Relaxed structures: C2/m Sc2Si2O7(110) on R-3m Sr3P2O8(0001)

3 cells of Sc2Si2O7(110) on 3 of Sr3P2O8(0001), with [1-10] along [1-210]; the film is strained by +3.1% and −2.7% in the plane and −0.2% along its normal. The learned potential PET-MAD placed the film on the substrate, for up to three pairs of terminations. DFT then relaxed up to 6 Å on each side of the interface, with the rest of the substrate held and the rest of the film rigid, and the same atoms of each slab alone.

The interface (156 O, 18 P, 24 Sc, 24 Si and 27 Sr atoms), relaxed in r2SCAN+rVV10:
249
Lattice="5.3633 0 0 -2.6816 13.9342 0 0 0 53.76" pbc="T T F"
Sr 0.001 -0.001 7.234
Sr 2.683 4.644 7.234
Sr 0.001 9.288 7.234
O 2.671 0.104 7.597
O 1.434 2.282 7.606
O 3.938 2.265 7.608
O -0.011 4.748 7.597
O -1.247 6.926 7.606
O 1.256 6.91 7.608
O 2.671 9.393 7.597
O -1.426 11.555 7.608
O 1.434 11.571 7.606
P 2.681 1.547 8.14
P -0.001 6.192 8.14
P 2.681 10.836 8.14
Sr 0.002 3.102 9.547
O 2.68 4.639 9.541
Sr 2.684 7.747 9.547
O -0.002 9.284 9.541
Sr 0.002 12.392 9.547
O 2.68 13.928 9.541
O 2.679 1.536 9.682
O -0.003 6.18 9.682
O 2.679 10.825 9.682
P 5.363 -0.001 11.075
P 2.681 4.644 11.075
P -0.001 9.289 11.075
O 0.002 1.458 11.581
O 1.417 3.918 11.585
O 3.942 3.913 11.585
O 2.683 6.102 11.581
O -1.264 8.563 11.585
O 1.26 8.558 11.585
O 0.002 10.747 11.581
O -1.422 13.203 11.585
O 1.417 13.208 11.585
Sr 2.682 1.548 12.108
Sr 0 6.193 12.108
Sr 2.682 10.838 12.108
Sr 0 3.096 13.661
Sr 2.682 7.741 13.661
Sr 0 12.386 13.661
O 1.258 0.726 14.2
O 4.105 0.726 14.2
O 2.682 3.192 14.2
O 1.424 5.371 14.2
O 3.94 5.371 14.2
O 0 7.837 14.2
O -1.258 10.016 14.2
O 1.258 10.016 14.2
O 2.682 12.482 14.2
P 0 0 14.726
P 2.682 4.645 14.726
P 0 9.289 14.726
O 0 3.096 16.094
O 2.682 7.741 16.094
O 0 12.386 16.094
Sr 2.682 1.548 16.175
Sr 0 6.193 16.175
Sr 2.682 10.838 16.175
O 0 0 16.255
O 2.682 4.645 16.255
O 0 9.289 16.255
P 0 3.096 17.623
P 2.682 7.741 17.623
P 0 12.386 17.623
O 1.258 2.37 18.149
O 4.105 2.37 18.149
O 0 4.549 18.149
O 1.424 7.015 18.149
O 3.939 7.015 18.149
O 2.682 9.194 18.149
O -1.258 11.66 18.149
O 1.258 11.66 18.149
O 0 13.838 18.149
Sr 0 0 18.689
Sr 2.682 4.645 18.689
Sr 0 9.289 18.689
Sr 2.682 1.548 20.241
Sr 0 6.193 20.241
Sr 2.682 10.838 20.241
O 0.051 1.642 20.624
O 1.264 3.879 20.681
O 2.661 6.289 20.703
O -0.041 10.95 20.678
O -1.237 13.176 20.742
O 1.373 8.454 20.756
O 1.275 13.1 20.824
O 4.108 3.773 20.891
O -1.455 8.469 20.861
P 0.07 3.063 21.234
P 2.627 7.726 21.294
P -0.016 12.38 21.267
Sr 0.099 0.107 22.735
O 0.328 2.88 22.724
O 2.448 10.694 22.654
Sr 2.621 4.823 22.785
O 2.52 7.593 22.812
Sr -0.015 9.501 22.797
O -0.136 12.263 22.786
O 3.25 1.225 22.972
O -0.383 5.746 22.97
P 2.555 10.923 24.179
P 2.824 1.601 24.4
P -0.036 6.229 24.395
O -0.07 7.744 24.509
O 2.641 12.412 24.52
O 2.781 3.124 24.567
O 1.471 0.935 24.705
O -1.554 10.188 24.699
O 1.335 5.651 24.791
O 1.304 10.321 24.868
Sr 0.226 3.161 25.049
Sr 2.537 7.939 25.216
Sr -0.189 12.435 25.176
O -1.062 5.662 25.446
O 3.83 1.069 25.49
O 0.814 8.502 27.221
O 1.421 12.884 27.233
O -0.155 3.737 27.304
O -1.64 11.32 27.397
O 1.846 1.946 27.514
O 2.753 6.753 27.504
Sc 4.304 5.494 27.609
Sc 3.508 0.86 27.655
Sc -0.093 10.129 27.864
Si 2.474 12.052 28.138
Si 1.525 7.471 28.244
Si 0.697 2.767 28.272
O 0.377 6.436 28.783
O 4.914 1.759 28.877
O 1.459 10.98 28.912
O -2.222 13.02 29.272
O 1.309 3.708 29.436
O 2.103 8.303 29.518
O 2.946 0.144 29.596
O 3.797 4.798 29.571
O -0.736 9.418 29.598
Si -1.011 13.373 30.316
Si 2.581 4.088 30.383
Si 3.408 8.696 30.413
Sc 4.459 1.265 30.826
Sc -0.001 5.897 30.789
Sc 0.931 10.596 30.883
O 3.896 7.338 31.146
O -0.613 11.989 31.095
O 2.996 2.717 31.154
O 0.921 0.46 31.346
O 1.827 5.134 31.382
O 2.714 9.735 31.453
O 3.356 0.336 32.306
O 0.105 2.613 32.315
O 4.267 4.98 32.286
O 0.998 7.268 32.307
O -0.201 9.639 32.302
O 1.889 11.918 32.294
Sc 1.928 1.761 32.728
Sc 2.822 6.406 32.728
Sc -1.648 11.05 32.728
Si -0.71 3.702 33.203
Si 0.184 8.346 33.203
Si 1.077 12.991 33.203
O 3.398 2.943 33.928
O -1.072 7.588 33.928
O -0.178 12.232 33.928
O 0.285 4.335 34.31
O 1.178 8.98 34.31
O 2.072 13.624 34.31
O 1.651 1.079 34.679
O 2.545 5.724 34.679
O -1.925 10.369 34.679
Si 0.397 0.323 35.41
Si 1.29 4.968 35.41
Si 2.184 9.612 35.41
Sc 3.121 2.263 35.881
Sc 4.015 6.908 35.881
Sc -0.455 11.553 35.881
O 4.93 1.398 36.303
O 1.677 3.669 36.307
O 0.46 6.043 36.303
O 2.571 8.314 36.307
O 1.354 10.688 36.303
O -1.898 12.959 36.307
O 2.032 1.266 37.38
O 4.144 3.541 37.384
O 2.926 5.91 37.38
O -0.325 8.186 37.384
O -1.543 10.555 37.38
O 0.569 12.831 37.384
Sc 0.587 2.673 37.806
Sc 1.481 7.318 37.806
Sc 2.374 11.963 37.806
Si 3.312 4.614 38.28
Si -1.158 9.258 38.28
Si -0.264 13.903 38.28
O 2.057 3.855 39.005
O 2.95 8.5 39.005
O -1.519 13.145 39.005
O 3.413 0.602 39.388
O 4.307 5.247 39.388
O -0.163 9.892 39.388
O 0.31 1.991 39.757
O 1.204 6.636 39.757
O 2.097 11.281 39.757
Si 4.419 1.235 40.487
Si -0.05 5.88 40.487
Si 0.843 10.524 40.487
Sc 1.78 3.175 40.959
Sc 2.674 7.82 40.959
Sc -1.796 12.465 40.959
O 3.589 2.31 41.381
O 0.336 4.581 41.385
O -0.881 6.955 41.381
O 1.23 9.226 41.385
O 0.013 11.6 41.381
O 2.124 13.871 41.385
O 2.79 4.477 42.363
O -1.679 9.121 42.363
O -0.786 13.766 42.363
O 0.733 2.225 42.533
O 1.627 6.87 42.533
O 2.521 11.514 42.533
Sc 4.578 3.61 42.857
Sc 0.109 8.255 42.857
Sc 1.003 12.899 42.857
Si 1.131 0.876 43.347
Si 2.025 5.521 43.347
Si 2.919 10.166 43.347
O 5.175 0.171 44.011
O 0.706 4.815 44.011
O 1.6 9.46 44.011
O 2.22 1.28 44.472
O 3.114 5.925 44.472
O -1.355 10.569 44.472
O 4.145 3.105 44.849
O -0.325 7.75 44.849
O 0.569 12.395 44.849
Si 2.982 2.178 45.622
Si 3.876 6.822 45.622
Si -0.594 11.467 45.622
Sc 0.248 4.164 45.843
Sc 1.142 8.809 45.843
Sc 2.036 13.453 45.843
O 1.876 3.136 46.304
O 2.769 7.781 46.304
O -1.7 12.426 46.304
O 3.833 1.146 46.536
O -0.636 5.79 46.536
O 0.257 10.435 46.536

The strained slab of C2/m Sc2Si2O7(110) alone (84 O, 24 Sc and 24 Si atoms), relaxed in r2SCAN+rVV10:
132
Lattice="5.3633 0 0 -2.6816 13.9342 0 0 0 33.6" pbc="T T F"
O -0.146 3.786 7.116
O 0.748 8.431 7.115
O 1.641 13.076 7.115
O 1.816 1.811 7.358
O 2.71 6.456 7.358
O -1.759 11.101 7.359
Sc 3.448 0.777 7.794
Sc -1.022 5.421 7.794
Sc -0.128 10.066 7.794
Si 0.705 2.763 8.036
Si 1.599 7.408 8.035
Si 2.493 12.053 8.036
O 4.91 1.827 8.803
O 0.441 6.472 8.803
O 1.334 11.117 8.803
O 1.451 3.669 9.189
O 2.344 8.313 9.189
O -2.126 12.958 9.19
O 2.983 0.119 9.625
O 3.878 4.764 9.626
O -0.592 9.409 9.626
Si 2.562 4.058 10.298
Si 3.456 8.703 10.298
Si -1.014 13.348 10.299
Sc 4.484 1.318 10.792
Sc 0.014 5.963 10.792
Sc 0.908 10.608 10.792
O 2.964 2.707 11.107
O 3.858 7.352 11.107
O -0.611 11.997 11.107
O 0.912 0.46 11.291
O 1.806 5.104 11.29
O 2.7 9.749 11.29
O 3.365 0.353 12.268
O 0.098 2.625 12.254
O 4.259 4.997 12.269
O 0.992 7.269 12.254
O -0.21 9.642 12.268
O 1.886 11.914 12.254
Sc 1.921 1.76 12.683
Sc 2.815 6.405 12.683
Sc -1.655 11.05 12.683
Si 4.646 3.701 13.157
Si 0.177 8.345 13.157
Si 1.071 12.99 13.157
O 3.391 2.942 13.882
O -1.079 7.587 13.882
O -0.185 12.232 13.882
O 0.278 4.334 14.265
O 1.171 8.979 14.265
O 2.065 13.623 14.265
O 1.644 1.078 14.634
O 2.538 5.723 14.634
O -1.932 10.368 14.634
Si 0.39 0.322 15.364
Si 1.284 4.967 15.364
Si 2.177 9.611 15.364
Sc 3.114 2.262 15.836
Sc 4.008 6.907 15.836
Sc -0.462 11.552 15.836
O 4.923 1.397 16.258
O 1.67 3.668 16.262
O 0.453 6.042 16.258
O 2.564 8.313 16.262
O 1.347 10.687 16.258
O -1.905 12.958 16.262
O 2.025 1.265 17.334
O 4.137 3.541 17.339
O 2.919 5.909 17.334
O -0.332 8.185 17.339
O -1.55 10.554 17.334
O 0.562 12.83 17.339
Sc 0.58 2.672 17.76
Sc 1.474 7.317 17.76
Sc 2.367 11.962 17.76
Si 3.305 4.613 18.234
Si -1.165 9.257 18.234
Si -0.271 13.902 18.234
O 2.05 3.854 18.959
O 2.943 8.499 18.959
O -1.526 13.144 18.959
O 3.406 0.601 19.342
O 4.3 5.246 19.342
O -0.17 9.891 19.342
O 0.303 1.99 19.711
O 1.197 6.635 19.711
O 2.09 11.28 19.711
Si 4.412 1.234 20.441
Si -0.057 5.879 20.441
Si 0.836 10.524 20.441
Sc 1.773 3.174 20.913
Sc 2.667 7.819 20.913
Sc -1.803 12.464 20.913
O 3.582 2.309 21.335
O 0.329 4.58 21.339
O -0.888 6.954 21.335
O 1.223 9.225 21.339
O 0.006 11.599 21.335
O 2.117 13.87 21.339
O 2.783 4.476 22.317
O -1.686 9.12 22.317
O -0.792 13.765 22.317
O 0.726 2.224 22.487
O 1.62 6.869 22.487
O 2.514 11.514 22.487
Sc 4.571 3.609 22.811
Sc 0.102 8.254 22.811
Sc 0.996 12.898 22.811
Si 1.124 0.875 23.301
Si 2.018 5.52 23.301
Si 2.912 10.165 23.301
O 5.168 0.17 23.966
O 0.699 4.814 23.966
O 1.593 9.459 23.966
O 2.213 1.279 24.426
O 3.107 5.924 24.426
O -1.362 10.568 24.426
O 4.138 3.104 24.803
O -0.332 7.749 24.803
O 0.562 12.394 24.803
Si 2.975 2.177 25.576
Si 3.868 6.821 25.576
Si -0.601 11.466 25.576
Sc 0.241 4.163 25.798
Sc 1.135 8.808 25.798
Sc 2.029 13.453 25.798
O 1.869 3.135 26.258
O 2.762 7.78 26.258
O -1.707 12.425 26.258
O 3.826 1.145 26.49
O -0.643 5.79 26.49
O 0.25 10.434 26.49
